Relaxed surfaces of Ba2PbB6O12 (R-3c)

Miller indices refer to the conventional cell with roughly a = 7.3 Å, c = 38.3 Å. A slab's termination, or an adsorbate's site, needn't be the most stable one. Unless it was free, the lattice is the bulk crystal's, which may come from another functional.

A (1 0 -1 10) slab (48 B, 16 Ba, 96 O and 8 Pb atoms), relaxed in r2SCAN+rVV10:
168
Lattice="7.2114 0 0 0 24.1025 0 0 0 28.2021" pbc="T T F"
O 1.007 11.848 8.467
O 2.599 23.899 8.467
B 3.038 0.93 8.959
B 0.568 12.982 8.959
O 4.397 1.246 9.147
O 2.259 5.221 9.115
O 6.42 13.298 9.147
O 1.347 17.272 9.115
B 3.04 6.259 9.233
O 2.586 7.589 9.164
B 0.566 18.31 9.233
O 1.02 19.64 9.164
O 4.816 8.455 9.335
O 6.002 20.507 9.335
Ba 7.147 0.203 9.357
O 2.112 1.903 9.439
B 3.434 8.669 9.381
Ba 3.67 12.254 9.357
O 1.494 13.954 9.439
B 0.172 20.72 9.381
Pb 0.051 4.65 9.548
B 5.333 7.154 9.506
Pb 3.554 16.701 9.548
B 5.484 19.206 9.506
O 4.416 6.11 9.552
O 6.647 7.005 9.628
Ba 0.31 9.546 9.581
O 6.401 18.161 9.552
O 4.17 19.057 9.628
Ba 3.295 21.597 9.581
O 2.913 9.849 9.67
O 0.693 21.901 9.67
B 4.819 2.242 10.049
B 5.998 14.293 10.049
O 6.101 2.384 10.328
O 4.716 14.435 10.328
B 2.462 2.87 10.386
B 1.143 14.922 10.386
O 3.827 2.997 10.672
O 6.99 15.048 10.672
O 5.633 10.917 11.038
O 5.184 22.969 11.038
O 1.57 3.546 11.102
O 2.035 15.597 11.102
O 0.63 11.434 11.704
B 6.448 11.676 11.749
O 2.976 23.486 11.704
B 4.369 23.727 11.749
O 6.304 5.014 11.755
O 4.513 17.066 11.755
O 0.752 0.228 11.922
O 2.853 12.279 11.922
B 2.041 0.295 12.214
B 6.768 6.172 12.203
B 1.564 12.347 12.214
B 4.049 18.224 12.203
Ba 3.555 5.142 12.417
O 0.927 6.419 12.35
Pb 3.713 9.91 12.401
Ba 0.051 17.193 12.417
O 2.679 18.471 12.35
Pb 7.105 21.961 12.401
O 4.787 0.692 12.545
O 6.03 12.744 12.545
O 5.883 7.167 12.656
O 4.934 19.218 12.656
Ba 7.047 2.637 12.862
Ba 3.77 14.688 12.862
O 2.539 1.313 13.038
B 1.437 7.577 12.95
O 1.066 13.364 13.038
B 2.169 19.629 12.95
B 3.899 1.62 13.109
B 6.918 13.671 13.109
O 2.737 7.705 13.158
O 0.869 19.757 13.158
B 6.328 8.34 13.264
O 0.504 8.567 13.293
B 4.489 20.391 13.264
O 3.101 20.618 13.293
O 4.369 2.724 13.683
O 6.448 14.775 13.683
O 5.51 9.232 13.812
O 5.307 21.283 13.812
O 1.701 4.083 14.391
O 1.905 16.134 14.391
O 2.842 10.59 14.519
O 0.763 22.642 14.519
O 6.707 4.747 14.909
B 0.883 4.975 14.938
O 4.11 16.798 14.909
B 2.723 17.026 14.938
O 4.475 5.609 15.044
O 6.342 17.66 15.044
B 3.312 11.694 15.093
B 0.293 23.745 15.093
O 4.672 12.002 15.164
O 6.145 24.053 15.164
B 5.774 5.737 15.252
Ba 0.164 10.678 15.34
B 5.043 17.788 15.252
Ba 3.442 22.729 15.34
O 1.328 6.147 15.546
O 2.278 18.199 15.546
O 1.181 0.571 15.657
O 2.425 12.622 15.657
Pb 3.499 3.404 15.801
Ba 3.656 8.173 15.785
Pb 0.107 15.455 15.801
Ba 7.161 20.224 15.785
O 6.285 6.895 15.852
O 4.532 18.946 15.852
B 5.647 0.968 15.988
B 0.444 7.142 15.999
B 5.17 13.019 15.988
B 3.162 19.193 15.999
O 4.358 1.035 16.28
O 6.459 13.086 16.28
O 0.907 8.3 16.447
O 2.698 20.351 16.447
B 0.764 1.638 16.453
O 6.582 1.88 16.499
B 2.842 13.69 16.453
O 4.235 13.931 16.499
O 5.641 9.769 17.1
O 5.176 21.82 17.1
O 1.579 2.397 17.164
O 2.027 14.448 17.164
O 3.385 10.317 17.53
O 0.221 22.368 17.53
B 4.749 10.444 17.816
B 6.068 22.495 17.816
O 1.11 10.93 17.874
O 2.495 22.982 17.874
B 2.392 11.073 18.154
B 1.214 23.124 18.154
O 4.299 3.465 18.532
O 6.519 15.516 18.532
Ba 6.901 3.769 18.621
O 0.565 6.309 18.574
Ba 3.916 15.82 18.621
O 3.041 18.36 18.574
B 1.878 6.16 18.697
O 2.795 7.204 18.65
Pb 7.16 8.665 18.654
B 1.728 18.211 18.697
O 0.81 19.255 18.65
Pb 3.657 20.716 18.654
Ba 3.542 1.06 18.845
B 3.777 4.646 18.821
O 5.099 11.411 18.763
Ba 0.064 13.112 18.845
B 7.04 16.697 18.821
O 5.718 23.463 18.763
O 2.396 4.859 18.867
O 1.21 16.91 18.867
O 4.626 5.725 19.038
B 4.171 7.056 18.969
O 6.191 17.776 19.038
B 6.646 19.107 18.969
O 0.791 0.017 19.055
O 4.952 8.094 19.087
O 2.815 12.068 19.055
O 5.865 20.145 19.087
B 6.643 0.333 19.243
B 4.174 12.384 19.243
O 6.205 1.466 19.735
O 4.612 13.518 19.735

A (1 0 -1 10) slab (72 B, 24 Ba, 144 O and 12 Pb atoms), relaxed in r2SCAN+rVV10 with the first 84 atoms held:
252
Lattice="7.2114 0 0 0 24.1025 0 0 0 34.4972" pbc="T T F"
O 1.723 4.137 14.195
O 1.883 16.189 14.195
O 6.73 4.764 14.779
B 0.908 4.967 14.829
O 2.623 10.524 14.793
O 4.087 16.815 14.779
B 2.697 17.018 14.829
O 0.982 22.575 14.793
O 4.506 5.607 15.053
O 6.311 17.658 15.053
B 5.811 5.703 15.259
B 3.113 11.646 15.298
B 5.006 17.755 15.259
B 0.492 23.697 15.298
O 4.485 11.909 15.383
O 6.332 23.96 15.383
O 1.361 6.08 15.547
O 2.245 18.131 15.547
Ba 0 10.612 15.584
Ba 3.606 22.663 15.584
Pb 3.606 3.329 15.675
Pb 0 15.38 15.675
O 1.361 0.578 15.803
Ba 3.606 8.096 15.765
O 2.245 12.629 15.803
Ba 0 20.148 15.765
O 6.332 6.8 15.967
O 4.485 18.851 15.967
B 5.811 0.954 16.091
B 0.492 7.062 16.052
B 5.006 13.005 16.091
B 3.113 19.114 16.052
O 4.506 1.05 16.297
O 6.311 13.102 16.297
B 0.908 1.69 16.52
B 2.697 13.742 16.52
O 6.73 1.893 16.571
O 0.982 8.184 16.557
O 4.087 13.944 16.571
O 2.623 20.236 16.557
O 1.723 2.52 17.155
O 1.883 14.571 17.155
O 5.329 9.532 17.343
O 5.488 21.583 17.343
O 4.588 3.867 17.941
O 3.124 10.158 17.927
O 6.229 15.918 17.941
O 0.481 22.209 17.927
B 4.514 10.361 17.977
B 6.303 22.412 17.977
O 0.901 11.001 18.2
O 2.705 23.052 18.2
B 4.098 4.989 18.445
B 2.205 11.097 18.407
B 6.719 17.04 18.445
B 1.401 23.149 18.407
O 2.726 5.251 18.53
O 0.879 17.303 18.53
Ba 0 3.955 18.732
O 4.966 11.474 18.694
Ba 3.606 16.006 18.732
O 5.851 23.525 18.694
Pb 0 8.723 18.822
Pb 3.606 20.774 18.822
Ba 3.606 1.439 18.913
Ba 0 13.49 18.913
O 4.966 5.972 18.951
O 5.851 18.023 18.951
O 0.879 0.143 19.114
O 2.726 12.194 19.114
B 6.719 0.405 19.2
B 2.205 6.348 19.238
B 4.098 12.456 19.2
B 1.401 18.399 19.238
O 0.901 6.444 19.445
O 2.705 18.496 19.445
O 6.229 1.527 19.704
B 4.514 7.084 19.668
O 3.124 7.287 19.718
O 4.588 13.578 19.704
B 6.303 19.136 19.668
O 0.481 19.338 19.718
O 5.329 7.914 20.302
O 5.488 19.965 20.302
O 1.026 11.654 8.587
O 2.579 23.705 8.587
O 2.139 5.237 8.667
O 1.467 17.289 8.667
B 3.043 0.756 9.017
B 2.936 6.209 9.011
B 0.563 12.808 9.017
B 0.669 18.26 9.011
O 4.408 1.051 9.182
O 4.325 6.023 9.226
O 6.409 13.102 9.182
O 6.492 18.074 9.226
Pb 0.029 4.617 9.329
O 6.553 6.925 9.33
B 5.234 7.066 9.325
O 2.477 7.523 9.282
Pb 3.576 16.668 9.329
O 4.264 18.976 9.33
B 5.583 19.117 9.325
O 1.129 19.574 9.282
Ba 7.183 0.017 9.446
O 2.137 1.767 9.445
Ba 3.634 12.068 9.446
O 1.469 13.818 9.445
O 4.708 8.373 9.463
O 6.109 20.424 9.463
B 3.337 8.548 9.643
B 0.269 20.6 9.643
Ba 0.241 9.389 9.717
Ba 3.365 21.441 9.717
B 4.863 2.142 9.955
B 5.954 14.194 9.955
O 2.831 9.672 10.149
O 0.774 21.724 10.149
O 6.151 2.274 10.215
O 4.666 14.325 10.215
B 2.522 2.848 10.25
B 1.084 14.899 10.25
O 3.895 3.006 10.468
O 6.922 15.057 10.468
O 1.657 3.626 10.892
O 1.949 15.678 10.892
O 5.586 10.776 11.121
O 5.231 22.828 11.121
O 6.323 5.075 11.584
O 4.494 17.126 11.584
O 0.564 11.374 11.78
B 6.383 11.586 11.802
O 3.042 23.425 11.78
B 4.435 23.637 11.802
O 0.838 0.223 11.976
O 2.768 12.274 11.976
B 6.786 6.213 12.077
B 4.032 18.265 12.077
B 2.136 0.293 12.229
O 0.943 6.494 12.18
B 1.47 12.345 12.229
O 2.662 18.545 12.18
Ba 3.603 5.136 12.344
Ba 0.003 17.188 12.344
O 4.897 0.619 12.544
O 5.921 12.67 12.544
O 5.902 7.183 12.596
Pb 3.668 9.968 12.564
O 4.915 19.235 12.596
Pb 7.149 22.019 12.564
Ba 7.151 2.702 12.707
Ba 3.667 14.753 12.707
O 2.666 1.378 12.935
B 1.449 7.58 12.905
O 0.94 13.429 12.935
B 2.156 19.632 12.905
B 4.039 1.634 12.998
B 6.778 13.685 12.998
O 2.753 7.696 13.108
O 0.852 19.748 13.108
B 6.34 8.289 13.334
B 4.477 20.34 13.334
O 0.517 8.51 13.386
O 3.089 20.561 13.386
O 4.538 2.771 13.457
O 6.279 14.822 13.457
O 5.522 9.115 13.976
O 5.296 21.166 13.976
O 1.916 2.937 20.521
O 1.69 14.988 20.521
O 0.932 9.28 21.041
O 2.673 21.331 21.041
O 4.122 3.541 21.111
O 6.695 15.592 21.111
B 2.734 3.762 21.163
B 0.872 15.813 21.163
O 6.359 4.355 21.39
O 4.458 16.406 21.39
B 0.433 10.417 21.499
B 3.172 22.469 21.499
B 5.055 4.471 21.592
O 6.271 10.674 21.562
B 5.762 16.522 21.592
O 4.546 22.725 21.562
Ba 3.545 9.349 21.79
Ba 0.061 21.401 21.79
Pb 0.062 2.083 21.933
O 2.296 4.868 21.901
Pb 3.543 14.135 21.933
O 1.31 16.919 21.901
O 1.291 11.432 21.953
O 2.315 23.484 21.953
Ba 7.209 6.915 22.154
Ba 3.608 18.966 22.154
O 4.549 5.557 22.317
B 5.742 11.758 22.269
O 6.268 17.609 22.317
B 5.075 23.809 22.269
B 3.18 5.838 22.42
B 0.426 17.889 22.42
O 4.443 11.829 22.522
O 6.374 23.88 22.522
B 2.777 0.466 22.695
O 4.17 0.678 22.717
B 0.829 12.517 22.695
O 6.647 12.729 22.717
O 2.718 6.976 22.913
O 0.888 19.027 22.913
O 1.981 1.275 23.377
O 1.625 13.326 23.377
O 5.263 8.425 23.606
O 5.554 20.476 23.606
O 0.29 9.045 24.029
O 3.316 21.097 24.029
B 6.127 9.203 24.247
B 4.69 21.255 24.247
O 6.437 2.379 24.348
O 2.545 9.778 24.282
O 4.38 14.43 24.348
O 1.06 21.829 24.282
B 1.257 9.909 24.542
B 2.348 21.96 24.542
Ba 3.846 2.662 24.781
Ba 6.971 14.713 24.781
B 6.943 3.503 24.854
B 3.874 15.554 24.854
O 1.102 3.678 25.034
O 2.504 15.729 25.034
O 5.742 10.284 25.052
Ba 3.577 12.034 25.051
O 5.075 22.335 25.052
Ba 0.028 24.085 25.051
O 6.083 4.528 25.215
B 1.628 4.985 25.172
O 2.947 5.126 25.167
Pb 3.635 7.434 25.169
O 4.734 16.579 25.215
B 1.977 17.036 25.172
O 0.658 17.177 25.167
Pb 7.182 19.485 25.169
O 0.719 6.028 25.271
O 0.802 11 25.315
O 2.887 18.079 25.271
O 2.804 23.051 25.315
B 6.542 5.842 25.486
B 6.649 11.295 25.48
B 4.275 17.894 25.486
B 4.169 23.346 25.48
O 5.745 6.814 25.831
O 5.072 18.865 25.831
O 4.632 0.397 25.911
O 6.185 12.449 25.911
